Relaxed structures: I41/amd Mo2N(101) on P-421c Pd4S(100)

3 cells of Mo2N(101) on 2 of Pd4S(100), with [11-1] along [010]; the film is strained by +4.0% and −3.6% in the plane and −0.9% along its normal. The learned potential PET-MAD placed the film on the substrate, for up to three pairs of terminations. DFT then relaxed up to 6 Å on each side of the interface, with the rest of the substrate held and the rest of the film rigid, and the same atoms of each slab alone.

The interface (48 Mo, 24 N, 40 Pd and 10 S atoms), relaxed in r2SCAN+rVV10:
122
Lattice="5.1356 0 0 0 11.1986 0 0 0 40.32" pbc="T T F"
S 2.715 3.042 6.664
S 2.715 8.642 6.664
Pd 3.873 4.874 7.545
Pd 3.873 10.473 7.545
Pd 4.485 2.087 7.763
Pd 4.485 7.686 7.763
Pd 1.921 1.226 7.942
Pd 1.921 6.825 7.942
Pd 1.306 4.008 8.216
Pd 1.306 9.607 8.216
S 0.151 0.277 9.082
S 0.151 5.876 9.082
Pd 3.543 3.659 9.918
Pd 3.543 9.258 9.918
Pd 3.391 0.851 10.349
Pd 3.391 6.45 10.349
Pd 0.799 2.11 10.503
Pd 0.799 7.71 10.503
Pd 1.077 4.847 10.933
Pd 1.077 10.447 10.933
S 2.591 2.806 11.775
S 2.591 8.405 11.775
Pd 3.944 4.717 12.465
Pd 3.944 10.317 12.465
Pd 4.378 1.918 12.9
Pd 4.378 7.517 12.9
Pd 1.81 0.882 13.084
Pd 1.81 6.481 13.084
Pd 1.356 3.736 13.471
Pd 1.373 9.261 13.505
S 5.103 5.708 14.279
S 5.098 11.145 14.258
Pd 3.754 3.695 14.936
Pd 3.704 9.287 15.238
Pd 3.267 0.806 15.535
Pd 0.691 1.951 15.499
Pd 3.334 6.53 15.491
Pd 0.795 7.502 15.846
Pd 1.11 10.21 16.03
Pd 1.131 4.807 16.071
S 2.527 2.734 16.599
S 2.492 8.496 17.194
Pd 3.599 4.598 17.483
Pd 5.056 0.702 17.681
Pd 4.402 7.098 18.106
Pd 0.861 3.28 18.244
Pd 2.642 10.849 18.164
Pd 1.752 5.968 19.032
Pd 3.442 2.298 19.114
Pd 0.109 9.657 19.093
Mo 2.756 8.617 19.698
Mo 4.536 4.951 19.849
Mo 1.121 1.145 19.86
Mo 5.1 7.423 20.61
Mo 3.425 11.164 20.629
Mo 1.68 3.725 20.654
N 0.072 0.725 21.531
N 3.488 4.469 21.518
N 1.768 8.194 21.458
Mo 4.385 2.619 21.701
Mo 2.645 6.352 21.674
Mo 0.974 10.066 21.695
N 4.418 7.112 22.537
N 2.73 10.844 22.548
Mo 1.768 1.458 22.611
N 1.015 3.383 22.57
Mo 0.028 5.185 22.629
Mo 3.427 8.91 22.598
Mo 4.467 0.376 23.515
Mo 2.748 4.121 23.525
Mo 1.02 7.836 23.507
Mo 3.381 6.656 24.446
Mo 1.68 10.379 24.449
Mo 5.098 2.916 24.453
Mo 2.343 1.719 25.313
N 1.741 3.699 25.307
Mo 0.631 5.452 25.313
N 0.029 7.432 25.307
Mo 4.055 9.184 25.313
N 3.453 11.164 25.307
Mo 0.047 0.708 26.249
N 4.077 2.465 26.249
Mo 3.471 4.441 26.249
N 2.365 6.198 26.249
Mo 1.759 8.174 26.249
N 0.653 9.931 26.249
Mo 0.701 3.223 27.117
Mo 4.125 6.956 27.117
Mo 2.413 10.689 27.117
Mo 3.199 2.099 28.155
Mo 1.487 5.832 28.155
Mo 4.911 9.565 28.155
Mo 0.423 0.881 29.028
Mo 3.847 4.614 29.028
Mo 2.135 8.347 29.028
N 4.951 2.859 29.055
N 3.24 6.592 29.055
N 1.528 10.325 29.055
N 2.187 1.64 29.936
N 0.475 5.373 29.936
N 3.898 9.106 29.936
Mo 1.577 3.619 29.989
Mo 5.001 7.351 29.989
Mo 3.289 11.084 29.989
Mo 3.939 2.408 30.91
Mo 2.227 6.141 30.91
Mo 0.515 9.874 30.91
Mo 1.253 1.238 31.836
Mo 4.677 4.971 31.836
Mo 2.965 8.704 31.836
Mo 3.871 0.137 32.666
Mo 2.159 3.87 32.666
Mo 0.447 7.603 32.666
N 2.9 1.95 32.82
N 1.188 5.683 32.82
N 4.612 9.416 32.82
Mo 4.653 2.726 33.423
Mo 2.941 6.459 33.423
Mo 1.23 10.192 33.423
N 0.382 0.864 33.695
N 3.806 4.596 33.695
N 2.094 8.329 33.695

The strained slab of I41/amd Mo2N(101) alone (48 Mo and 24 N atoms), relaxed in r2SCAN+rVV10:
72
Lattice="5.1356 0 0 0 11.1986 0 0 0 26.88" pbc="T T F"
Mo 1.887 1.505 6.508
Mo 0.174 5.238 6.508
Mo 3.598 8.971 6.508
Mo 3.667 0.059 7.521
Mo 1.955 3.792 7.522
Mo 0.243 7.525 7.521
N 0.396 0.863 7.559
N 3.82 4.596 7.559
N 2.108 8.329 7.559
Mo 4.357 2.595 8.216
Mo 2.646 6.328 8.216
Mo 0.934 10.061 8.217
Mo 1.652 1.404 9.236
N 0.914 3.323 9.196
Mo 5.077 5.137 9.236
N 4.338 7.056 9.196
Mo 3.365 8.87 9.236
N 2.626 10.788 9.196
Mo 4.417 0.351 10.151
Mo 2.705 4.084 10.151
Mo 0.993 7.817 10.151
Mo 5.06 2.886 11.043
Mo 3.348 6.619 11.043
Mo 1.636 10.352 11.043
N 1.735 3.679 11.948
N 0.023 7.412 11.948
N 3.447 11.145 11.948
Mo 2.337 1.699 11.954
Mo 0.625 5.432 11.954
Mo 4.049 9.165 11.954
Mo 0.041 0.689 12.89
N 4.071 2.445 12.89
Mo 3.465 4.421 12.89
N 2.359 6.178 12.89
Mo 1.753 8.154 12.89
N 0.647 9.911 12.89
Mo 0.695 3.203 13.758
Mo 4.119 6.936 13.758
Mo 2.407 10.669 13.758
Mo 3.193 2.079 14.796
Mo 1.481 5.812 14.796
Mo 4.905 9.545 14.796
Mo 0.417 0.862 15.669
N 4.945 2.839 15.696
Mo 3.841 4.595 15.669
N 3.233 6.572 15.696
Mo 2.129 8.327 15.669
N 1.522 10.305 15.696
N 2.18 1.62 16.577
Mo 1.571 3.599 16.63
N 0.469 5.353 16.577
Mo 4.995 7.332 16.63
N 3.892 9.086 16.577
Mo 3.283 11.065 16.63
Mo 3.933 2.389 17.551
Mo 2.221 6.121 17.551
Mo 0.509 9.854 17.551
Mo 1.247 1.219 18.477
Mo 4.67 4.952 18.477
Mo 2.959 8.684 18.477
Mo 3.865 0.118 19.307
Mo 2.153 3.85 19.307
Mo 0.441 7.583 19.307
N 2.894 1.93 19.461
N 1.182 5.663 19.461
N 4.606 9.396 19.461
Mo 4.647 2.707 20.064
Mo 2.935 6.439 20.064
Mo 1.224 10.172 20.064
N 0.376 0.844 20.336
N 3.8 4.577 20.336
N 2.088 8.309 20.336

The interface (48 Mo, 24 N, 40 Pd and 10 S atoms), relaxed in r2SCAN+rVV10:
122
Lattice="5.1356 0 0 0 11.1986 0 0 0 40.32" pbc="T T F"
Pd 3.388 5.065 6.791
Pd 3.388 10.664 6.791
Pd 4.132 2.45 7.193
Pd 4.132 8.049 7.193
Pd 0.961 4.241 7.486
Pd 0.961 9.841 7.486
Pd 1.669 1.624 7.602
Pd 1.669 7.224 7.602
S 4.918 0.487 8.015
S 4.918 6.087 8.015
Pd 3.116 3.959 9.21
Pd 3.116 9.558 9.21
Pd 3.356 1.111 9.688
Pd 3.356 6.71 9.688
Pd 0.556 2.837 9.962
Pd 0.802 5.594 10.027
Pd 0.556 8.436 9.962
Pd 0.802 11.193 10.027
S 2.556 2.82 11.085
S 2.556 8.419 11.085
Pd 3.944 4.717 11.764
Pd 3.944 10.317 11.764
Pd 4.378 1.918 12.198
Pd 4.378 7.517 12.198
Pd 1.81 0.882 12.382
Pd 1.81 6.481 12.382
Pd 1.376 3.682 12.817
Pd 1.376 9.281 12.817
S 5.117 5.654 13.593
S 5.091 11.191 13.578
Pd 3.799 3.735 14.32
Pd 3.769 9.323 14.39
Pd 3.267 6.495 14.763
Pd 3.329 0.871 14.936
Pd 0.72 1.894 14.872
Pd 0.655 7.484 15.016
Pd 1.226 4.678 15.387
Pd 1.176 10.32 15.396
S 2.518 2.834 15.956
S 2.47 8.335 16.054
Pd 4.587 3.472 17.107
Pd 0.089 0.825 17.243
Pd 3.378 10.143 17.174
Pd 2.293 6.293 17.4
Pd 0.839 8.838 17.826
Pd 2.6 1.636 17.924
S 4.368 5.497 18.235
Pd 1.474 4.136 18.895
Pd 3.343 8.089 19.004
S 0.126 0.407 19.404
Mo 0.586 6.896 19.599
Mo 2.289 10.603 19.605
Mo 3.932 3.2 19.68
Mo 1.676 1.931 20.448
Mo 3.338 5.641 20.362
Mo 0.026 9.416 20.413
N 1.585 6.45 21.324
N 3.303 10.173 21.325
N 4.978 2.737 21.366
Mo 4.048 0.899 21.524
Mo 0.656 4.613 21.545
Mo 2.37 8.355 21.559
N 2.261 1.662 22.404
Mo 3.261 3.471 22.427
N 3.989 5.397 22.351
Mo 5.013 7.169 22.376
N 0.581 9.116 22.382
Mo 1.596 10.913 22.407
Mo 3.991 9.83 23.348
Mo 0.563 2.406 23.362
Mo 2.28 6.12 23.35
Mo 3.348 1.187 24.271
Mo 5.064 4.923 24.27
Mo 1.637 8.654 24.275
N 1.572 1.969 25.137
Mo 2.682 3.722 25.143
N 3.284 5.702 25.137
Mo 4.394 7.455 25.143
N 4.996 9.435 25.137
Mo 0.97 11.188 25.143
N 4.372 0.736 26.079
Mo 4.978 2.712 26.079
N 0.948 4.468 26.079
Mo 1.554 6.445 26.079
N 2.66 8.201 26.079
Mo 3.266 10.178 26.079
Mo 2.612 1.494 26.947
Mo 4.324 5.227 26.947
Mo 0.9 8.96 26.947
Mo 0.115 0.37 27.985
Mo 1.826 4.103 27.985
Mo 3.538 7.835 27.985
N 3.498 1.13 28.885
Mo 4.602 2.885 28.858
N 0.074 4.863 28.885
Mo 1.178 6.618 28.858
N 1.786 8.595 28.885
Mo 2.89 10.351 28.858
Mo 1.736 1.889 29.819
N 2.839 3.643 29.766
Mo 3.448 5.622 29.819
N 4.551 7.376 29.766
Mo 0.024 9.355 29.819
N 1.127 11.109 29.766
Mo 4.51 0.679 30.74
Mo 1.087 4.412 30.74
Mo 2.798 8.145 30.74
Mo 3.772 3.242 31.666
Mo 0.349 6.975 31.666
Mo 2.061 10.708 31.666
Mo 1.155 2.141 32.496
Mo 2.866 5.874 32.496
Mo 4.578 9.607 32.496
N 0.413 0.221 32.65
N 2.125 3.954 32.65
N 3.837 7.686 32.65
Mo 3.796 0.997 33.253
Mo 0.372 4.73 33.253
Mo 2.084 8.463 33.253
N 4.643 2.867 33.525
N 1.22 6.6 33.525
N 2.932 10.333 33.525
